Relaxed structures from a DFT study of CH2CNC adsorbed on Ir(111)

They can include metastable forms and reference structures, such as a clean host or a free molecule. Learned potentials proposed many of the starting structures, and made any amorphous part.

A slab (C3H2Ir96N), relaxed in rev-vdW-DF2 with the first 64 atoms held:
102
Lattice="10.9144 0 0 -5.4572 9.4522 0 0 0 27.5" pbc="T T F"
Ir 1.364 0.788 6
Ir 4.093 0.788 6
Ir 6.822 0.788 6
Ir 9.55 0.788 6
Ir 0 3.151 6
Ir 2.729 3.151 6
Ir 5.457 3.151 6
Ir 8.186 3.151 6
Ir -1.364 5.514 6
Ir 1.364 5.514 6
Ir 4.093 5.514 6
Ir 6.822 5.514 6
Ir -2.729 7.877 6
Ir 0 7.877 6
Ir 2.729 7.877 6
Ir 5.457 7.877 6
Ir 0 0 8.228
Ir 2.729 0 8.228
Ir 5.457 0 8.228
Ir 8.186 0 8.228
Ir -1.364 2.363 8.228
Ir 1.364 2.363 8.228
Ir 4.093 2.363 8.228
Ir 6.822 2.363 8.228
Ir -2.729 4.726 8.228
Ir 0 4.726 8.228
Ir 2.729 4.726 8.228
Ir 5.457 4.726 8.228
Ir -4.093 7.089 8.228
Ir -1.364 7.089 8.228
Ir 1.364 7.089 8.228
Ir 4.093 7.089 8.228
Ir 0 1.575 10.456
Ir 2.729 1.575 10.456
Ir 5.457 1.575 10.456
Ir 8.186 1.575 10.456
Ir -1.364 3.938 10.456
Ir 1.364 3.938 10.456
Ir 4.093 3.938 10.456
Ir 6.822 3.938 10.456
Ir -2.729 6.301 10.456
Ir 0 6.301 10.456
Ir 2.729 6.301 10.456
Ir 5.457 6.301 10.456
Ir -4.093 8.665 10.456
Ir -1.364 8.665 10.456
Ir 1.364 8.665 10.456
Ir 4.093 8.665 10.456
Ir 1.364 0.788 12.684
Ir 4.093 0.788 12.684
Ir 6.822 0.788 12.684
Ir 9.55 0.788 12.684
Ir 0 3.151 12.684
Ir 2.729 3.151 12.684
Ir 5.457 3.151 12.684
Ir 8.186 3.151 12.684
Ir -1.364 5.514 12.684
Ir 1.364 5.514 12.684
Ir 4.093 5.514 12.684
Ir 6.822 5.514 12.684
Ir -2.729 7.877 12.684
Ir 0 7.877 12.684
Ir 2.729 7.877 12.684
Ir 5.457 7.877 12.684
Ir 0.005 0.01 14.917
Ir 2.731 0.019 14.902
Ir -1.349 2.352 14.907
Ir 1.365 2.354 14.906
Ir 4.09 2.366 14.911
Ir 6.832 2.359 14.903
Ir -2.722 4.727 14.893
Ir 0.013 4.715 14.914
Ir 2.738 4.721 14.881
Ir 5.463 4.732 14.877
Ir -4.095 7.101 14.894
Ir -1.358 7.099 14.896
Ir 1.383 7.073 14.909
Ir 4.093 7.074 14.916
Ir 0.007 9.45 14.903
Ir 2.738 9.443 14.895
Ir 5.506 1.551 17.09
Ir 8.198 1.555 17.08
Ir -1.399 3.945 17.068
Ir 4.229 3.885 17.112
Ir 6.852 3.942 17.086
Ir 1.26 3.966 17.096
Ir -2.715 6.303 17.078
Ir -0.031 6.33 17.073
Ir 5.514 6.318 17.074
Ir -4.072 8.646 17.069
Ir 1.388 8.642 17.088
Ir 4.087 8.64 17.085
Ir -1.366 8.679 17.087
Ir -0.026 1.532 17.206
Ir 2.792 1.575 17.198
Ir 2.749 6.306 17.237
C 2.859 4.587 18.351
C 1.851 2.524 18.762
C 0.664 1.803 19.237
N 2.037 3.858 19.166
H 0.861 0.814 19.664
H -0.028 2.402 19.844

A slab (C3H2Ir96N), relaxed in rev-vdW-DF2 with the first 64 atoms held:
102
Lattice="10.9144 0 0 -5.4572 9.4522 0 0 0 27.5" pbc="T T F"
Ir 1.364 0.788 6
Ir 4.093 0.788 6
Ir 6.822 0.788 6
Ir 9.55 0.788 6
Ir 0 3.151 6
Ir 2.729 3.151 6
Ir 5.457 3.151 6
Ir 8.186 3.151 6
Ir -1.364 5.514 6
Ir 1.364 5.514 6
Ir 4.093 5.514 6
Ir 6.822 5.514 6
Ir -2.729 7.877 6
Ir 0 7.877 6
Ir 2.729 7.877 6
Ir 5.457 7.877 6
Ir 0 0 8.228
Ir 2.729 0 8.228
Ir 5.457 0 8.228
Ir 8.186 0 8.228
Ir -1.364 2.363 8.228
Ir 1.364 2.363 8.228
Ir 4.093 2.363 8.228
Ir 6.822 2.363 8.228
Ir -2.729 4.726 8.228
Ir 0 4.726 8.228
Ir 2.729 4.726 8.228
Ir 5.457 4.726 8.228
Ir -4.093 7.089 8.228
Ir -1.364 7.089 8.228
Ir 1.364 7.089 8.228
Ir 4.093 7.089 8.228
Ir 0 1.575 10.456
Ir 2.729 1.575 10.456
Ir 5.457 1.575 10.456
Ir 8.186 1.575 10.456
Ir -1.364 3.938 10.456
Ir 1.364 3.938 10.456
Ir 4.093 3.938 10.456
Ir 6.822 3.938 10.456
Ir -2.729 6.301 10.456
Ir 0 6.301 10.456
Ir 2.729 6.301 10.456
Ir 5.457 6.301 10.456
Ir -4.093 8.665 10.456
Ir -1.364 8.665 10.456
Ir 1.364 8.665 10.456
Ir 4.093 8.665 10.456
Ir 1.364 0.788 12.684
Ir 4.093 0.788 12.684
Ir 6.822 0.788 12.684
Ir 9.55 0.788 12.684
Ir 0 3.151 12.684
Ir 2.729 3.151 12.684
Ir 5.457 3.151 12.684
Ir 8.186 3.151 12.684
Ir -1.364 5.514 12.684
Ir 1.364 5.514 12.684
Ir 4.093 5.514 12.684
Ir 6.822 5.514 12.684
Ir -2.729 7.877 12.684
Ir 0 7.877 12.684
Ir 2.729 7.877 12.684
Ir 5.457 7.877 12.684
Ir 1.367 2.356 14.897
Ir 4.1 2.364 14.902
Ir 6.817 2.36 14.903
Ir 9.543 2.358 14.89
Ir 0.004 4.726 14.894
Ir 2.743 4.737 14.896
Ir 5.467 4.738 14.908
Ir 8.185 4.719 14.881
Ir -4.083 7.08 14.894
Ir -1.361 7.09 14.903
Ir 1.373 7.096 14.902
Ir 4.117 7.095 14.922
Ir -2.728 9.447 14.903
Ir -0.014 9.44 14.913
Ir 2.732 9.443 14.916
Ir 5.448 9.446 14.916
Ir -0.011 1.63 17.07
Ir 2.748 1.623 17.08
Ir 5.452 1.565 17.082
Ir 8.184 1.584 17.079
Ir -1.36 3.932 17.078
Ir 1.388 3.933 17.079
Ir 6.834 3.936 17.075
Ir 4.121 3.96 17.078
Ir -2.639 6.23 17.13
Ir 0.069 6.268 17.083
Ir 2.731 6.289 17.079
Ir 1.344 8.662 17.087
Ir -4.136 8.777 17.1
Ir 5.507 6.287 17.197
Ir 4.053 8.692 17.203
Ir -1.338 8.654 17.255
C -2.789 7.736 18.402
C 5.813 7.576 18.772
N -3.85 8.109 19.169
C 4.593 8.23 19.251
H 3.828 7.556 19.652
H 4.752 9.125 19.867

A slab (C3H2Ir96N), relaxed in rev-vdW-DF2 with the first 64 atoms held:
102
Lattice="10.9144 0 0 -5.4572 9.4522 0 0 0 27.5" pbc="T T F"
Ir 1.364 0.788 6
Ir 4.093 0.788 6
Ir 6.822 0.788 6
Ir 9.55 0.788 6
Ir 0 3.151 6
Ir 2.729 3.151 6
Ir 5.457 3.151 6
Ir 8.186 3.151 6
Ir -1.364 5.514 6
Ir 1.364 5.514 6
Ir 4.093 5.514 6
Ir 6.822 5.514 6
Ir -2.729 7.877 6
Ir 0 7.877 6
Ir 2.729 7.877 6
Ir 5.457 7.877 6
Ir 0 0 8.228
Ir 2.729 0 8.228
Ir 5.457 0 8.228
Ir 8.186 0 8.228
Ir -1.364 2.363 8.228
Ir 1.364 2.363 8.228
Ir 4.093 2.363 8.228
Ir 6.822 2.363 8.228
Ir -2.729 4.726 8.228
Ir 0 4.726 8.228
Ir 2.729 4.726 8.228
Ir 5.457 4.726 8.228
Ir -4.093 7.089 8.228
Ir -1.364 7.089 8.228
Ir 1.364 7.089 8.228
Ir 4.093 7.089 8.228
Ir 0 1.575 10.456
Ir 2.729 1.575 10.456
Ir 5.457 1.575 10.456
Ir 8.186 1.575 10.456
Ir -1.364 3.938 10.456
Ir 1.364 3.938 10.456
Ir 4.093 3.938 10.456
Ir 6.822 3.938 10.456
Ir -2.729 6.301 10.456
Ir 0 6.301 10.456
Ir 2.729 6.301 10.456
Ir 5.457 6.301 10.456
Ir -4.093 8.665 10.456
Ir -1.364 8.665 10.456
Ir 1.364 8.665 10.456
Ir 4.093 8.665 10.456
Ir 1.364 0.788 12.684
Ir 4.093 0.788 12.684
Ir 6.822 0.788 12.684
Ir 9.55 0.788 12.684
Ir 0 3.151 12.684
Ir 2.729 3.151 12.684
Ir 5.457 3.151 12.684
Ir 8.186 3.151 12.684
Ir -1.364 5.514 12.684
Ir 1.364 5.514 12.684
Ir 4.093 5.514 12.684
Ir 6.822 5.514 12.684
Ir -2.729 7.877 12.684
Ir 0 7.877 12.684
Ir 2.729 7.877 12.684
Ir 5.457 7.877 12.684
Ir -1.357 2.373 14.877
Ir 1.369 2.369 14.895
Ir 4.103 2.357 14.916
Ir 6.829 2.357 14.884
Ir 0.003 4.735 14.897
Ir 2.737 4.736 14.901
Ir 5.471 4.711 14.91
Ir 8.182 4.705 14.913
Ir -1.361 7.087 14.902
Ir 1.368 7.107 14.908
Ir 4.095 7.089 14.905
Ir 6.824 7.077 14.898
Ir -2.723 9.447 14.896
Ir 0.011 9.447 14.913
Ir 2.719 9.448 14.915
Ir -5.456 9.451 14.896
Ir 8.323 1.531 17.098
Ir 0.037 1.577 17.086
Ir 2.71 1.569 17.073
Ir 5.373 1.565 17.093
Ir 1.378 3.943 17.08
Ir -1.309 3.96 17.078
Ir 4.063 3.963 17.078
Ir -2.733 6.276 17.085
Ir 0.011 6.309 17.079
Ir 2.731 6.318 17.087
Ir 5.478 6.281 17.089
Ir -4.083 8.648 17.078
Ir -1.388 8.634 17.077
Ir 4.133 8.644 17.087
Ir 6.832 3.932 17.231
Ir 1.376 8.68 17.259
C 6.94 2.223 18.352
N 6.211 1.425 19.141
C 6.572 0.03 19.155
H 1.398 7.747 20.338
C 1.155 8.807 20.314
H 0.951 9.322 21.256

A slab (C3H2Ir96N), relaxed in rev-vdW-DF2 with the first 64 atoms held:
102
Lattice="10.9144 0 0 -5.4572 9.4522 0 0 0 27.5" pbc="T T F"
Ir 1.364 0.788 6
Ir 4.093 0.788 6
Ir 6.822 0.788 6
Ir 9.55 0.788 6
Ir 0 3.151 6
Ir 2.729 3.151 6
Ir 5.457 3.151 6
Ir 8.186 3.151 6
Ir -1.364 5.514 6
Ir 1.364 5.514 6
Ir 4.093 5.514 6
Ir 6.822 5.514 6
Ir -2.729 7.877 6
Ir 0 7.877 6
Ir 2.729 7.877 6
Ir 5.457 7.877 6
Ir 0 0 8.228
Ir 2.729 0 8.228
Ir 5.457 0 8.228
Ir 8.186 0 8.228
Ir -1.364 2.363 8.228
Ir 1.364 2.363 8.228
Ir 4.093 2.363 8.228
Ir 6.822 2.363 8.228
Ir -2.729 4.726 8.228
Ir 0 4.726 8.228
Ir 2.729 4.726 8.228
Ir 5.457 4.726 8.228
Ir -4.093 7.089 8.228
Ir -1.364 7.089 8.228
Ir 1.364 7.089 8.228
Ir 4.093 7.089 8.228
Ir 0 1.575 10.456
Ir 2.729 1.575 10.456
Ir 5.457 1.575 10.456
Ir 8.186 1.575 10.456
Ir -1.364 3.938 10.456
Ir 1.364 3.938 10.456
Ir 4.093 3.938 10.456
Ir 6.822 3.938 10.456
Ir -2.729 6.301 10.456
Ir 0 6.301 10.456
Ir 2.729 6.301 10.456
Ir 5.457 6.301 10.456
Ir -4.093 8.665 10.456
Ir -1.364 8.665 10.456
Ir 1.364 8.665 10.456
Ir 4.093 8.665 10.456
Ir 1.364 0.788 12.684
Ir 4.093 0.788 12.684
Ir 6.822 0.788 12.684
Ir 9.55 0.788 12.684
Ir 0 3.151 12.684
Ir 2.729 3.151 12.684
Ir 5.457 3.151 12.684
Ir 8.186 3.151 12.684
Ir -1.364 5.514 12.684
Ir 1.364 5.514 12.684
Ir 4.093 5.514 12.684
Ir 6.822 5.514 12.684
Ir -2.729 7.877 12.684
Ir 0 7.877 12.684
Ir 2.729 7.877 12.684
Ir 5.457 7.877 12.684
Ir 8.2 0.004 14.892
Ir 1.356 2.348 14.915
Ir -1.35 2.352 14.911
Ir 4.092 2.358 14.9
Ir 6.829 2.359 14.902
Ir 0.006 4.717 14.889
Ir 2.736 4.723 14.898
Ir 5.461 4.727 14.897
Ir 8.186 4.724 14.901
Ir -1.366 7.092 14.896
Ir 1.376 7.092 14.897
Ir 4.114 7.091 14.913
Ir 6.815 7.09 14.908
Ir 0.002 9.447 14.903
Ir -5.452 9.451 14.922
Ir -2.737 9.451 14.889
Ir 2.764 1.561 17.076
Ir 5.467 1.565 17.078
Ir 8.175 1.565 17.074
Ir 4.1 3.917 17.074
Ir 6.832 3.916 17.076
Ir -1.366 3.968 17.075
Ir 1.389 3.961 17.074
Ir -2.693 6.289 17.077
Ir 0.014 6.303 17.074
Ir 2.715 6.292 17.078
Ir -1.365 8.658 17.077
Ir 1.39 8.654 17.075
Ir 5.474 6.23 17.175
Ir -4.074 8.616 17.167
Ir 4.105 8.619 17.169
Ir 0.004 1.667 17.283
C 5.475 8.296 18.755
C 0.01 0.995 19
C 5.475 6.89 19.202
H 4.566 6.579 19.738
H 6.384 6.578 19.737
N 5.466 9.424 19.694

A slab (C3H2Ir96N), relaxed in rev-vdW-DF2 with the first 64 atoms held:
102
Lattice="10.9144 0 0 -5.4572 9.4522 0 0 0 27.5" pbc="T T F"
Ir 1.364 0.788 6
Ir 4.093 0.788 6
Ir 6.822 0.788 6
Ir 9.55 0.788 6
Ir 0 3.151 6
Ir 2.729 3.151 6
Ir 5.457 3.151 6
Ir 8.186 3.151 6
Ir -1.364 5.514 6
Ir 1.364 5.514 6
Ir 4.093 5.514 6
Ir 6.822 5.514 6
Ir -2.729 7.877 6
Ir 0 7.877 6
Ir 2.729 7.877 6
Ir 5.457 7.877 6
Ir 0 0 8.228
Ir 2.729 0 8.228
Ir 5.457 0 8.228
Ir 8.186 0 8.228
Ir -1.364 2.363 8.228
Ir 1.364 2.363 8.228
Ir 4.093 2.363 8.228
Ir 6.822 2.363 8.228
Ir -2.729 4.726 8.228
Ir 0 4.726 8.228
Ir 2.729 4.726 8.228
Ir 5.457 4.726 8.228
Ir -4.093 7.089 8.228
Ir -1.364 7.089 8.228
Ir 1.364 7.089 8.228
Ir 4.093 7.089 8.228
Ir 0 1.575 10.456
Ir 2.729 1.575 10.456
Ir 5.457 1.575 10.456
Ir 8.186 1.575 10.456
Ir -1.364 3.938 10.456
Ir 1.364 3.938 10.456
Ir 4.093 3.938 10.456
Ir 6.822 3.938 10.456
Ir -2.729 6.301 10.456
Ir 0 6.301 10.456
Ir 2.729 6.301 10.456
Ir 5.457 6.301 10.456
Ir -4.093 8.665 10.456
Ir -1.364 8.665 10.456
Ir 1.364 8.665 10.456
Ir 4.093 8.665 10.456
Ir 1.364 0.788 12.684
Ir 4.093 0.788 12.684
Ir 6.822 0.788 12.684
Ir 9.55 0.788 12.684
Ir 0 3.151 12.684
Ir 2.729 3.151 12.684
Ir 5.457 3.151 12.684
Ir 8.186 3.151 12.684
Ir -1.364 5.514 12.684
Ir 1.364 5.514 12.684
Ir 4.093 5.514 12.684
Ir 6.822 5.514 12.684
Ir -2.729 7.877 12.684
Ir 0 7.877 12.684
Ir 2.729 7.877 12.684
Ir 5.457 7.877 12.684
Ir -1.365 2.364 14.897
Ir 1.369 2.365 14.891
Ir 4.099 2.368 14.904
Ir 6.83 2.364 14.9
Ir -2.721 4.746 14.917
Ir 0.005 4.724 14.88
Ir 2.728 4.742 14.912
Ir 5.466 4.731 14.899
Ir -4.078 7.079 14.926
Ir -1.366 7.089 14.896
Ir 1.372 7.086 14.887
Ir 4.09 7.08 14.915
Ir -2.728 9.446 14.89
Ir 0.008 9.435 14.905
Ir 2.736 9.432 14.897
Ir 5.455 9.437 14.902
Ir 0.012 1.566 17.079
Ir 2.731 1.577 17.075
Ir 5.476 1.582 17.084
Ir 8.193 1.562 17.08
Ir -1.353 3.89 17.06
Ir 1.376 3.895 17.073
Ir 4.101 3.939 17.088
Ir 6.825 3.932 17.084
Ir -0.051 6.263 17.101
Ir 5.466 6.285 17.1
Ir -4.082 8.664 17.084
Ir -1.395 8.72 17.063
Ir 4.137 8.675 17.082
Ir 2.765 6.274 17.238
Ir 1.37 8.711 17.167
Ir -2.712 6.294 17.286
C 1.399 7.145 18.428
C -0.473 6.526 19.04
C -1.901 6.339 19.318
N 0.622 6.992 19.593
H -2.125 5.356 19.76
H -2.346 7.149 19.915
